Relaxed point defects in Mg2CdZnS4 (Pmn21)

Each is one defect in a periodic cell, named by the atoms that it adds and removes. Nearby atoms may have rearranged, and its site needn't be the most stable one. Unless it was free, the lattice is the bulk crystal's, which may come from another functional.

One Zn vacancy (Cd8Mg16S32Zn7), relaxed in r2SCAN+rVV10:
63
Lattice="7.9989 6.8806 -6.4724 15.9978 0 -12.9448 -15.9978 -13.7612 0" pbc="T T T"
S 9.061 -4.427 -17.109
S 20.005 5.575 -17.098
S 11.934 -1.324 -17.041
S 17.911 2.232 -16.985
Zn 15.998 1.092 -16.275
Mg 9.837 -2.246 -16.189
Mg 17.976 4.528 -16.214
S 15.998 1.125 -13.963
S 7.999 -5.593 -13.911
S 2.098 -9.14 -13.775
S 10.11 -2.283 -13.756
S 4.008 -5.824 -13.562
S 12.076 1.091 -13.553
Mg 1.848 -11.449 -13.003
Mg 6.082 -4.614 -12.964
Mg 9.916 -4.614 -12.964
Zn 12.01 -1.168 -12.973
Cd 7.999 -1.116 -12.958
Mg 14.15 2.312 -13.003
Cd 15.998 5.791 -12.952
Zn 4.004 -8.087 -12.899
S -1.062 -11.307 -10.637
S 3.992 -1.306 -10.626
S 12.063 5.556 -10.568
S 1.944 -4.575 -10.452
S 6.085 -4.648 -10.513
S 9.904 2.288 -10.51
S 0 -7.747 -10.427
S 7.999 -1.059 -10.403
Mg -1.838 -9.126 -9.716
Zn 0 -5.573 -9.667
Mg 6.021 -2.352 -9.742
Mg 1.916 -2.246 -9.696
Zn 7.999 1.177 -9.699
Mg 9.994 4.605 -9.697
Cd 4.002 -5.819 -9.647
Cd 11.674 0.854 -9.518
S 7.999 1.288 -7.369
S -5.889 -9.178 -7.271
S -2.111 -9.164 -7.284
S 0 -5.609 -7.332
S 5.901 -2.259 -7.303
S 2.118 -2.285 -7.25
S -4.078 -5.79 -7.081
S 3.991 1.057 -7.09
Cd 0 -1.001 -6.567
Zn -4.011 -8.049 -6.5
Mg -2.037 -4.584 -6.493
Mg 2.037 -4.584 -6.493
Mg -5.993 -11.451 -6.415
Zn 3.995 -1.207 -6.427
Mg 5.993 2.311 -6.415
Cd -7.999 -8.04 -6.335
S -9.942 -11.455 -3.98
S -1.905 -4.593 -4.037
S 0 -1.129 -3.996
S -7.999 -7.912 -3.884
Cd -12.001 -12.7 -3.174
Mg -9.915 -9.127 -3.223
Mg -1.995 -2.275 -3.225
Cd -3.675 -6.027 -3.046
S -10.117 -9.166 -0.777
S -2.11 -2.298 -0.799
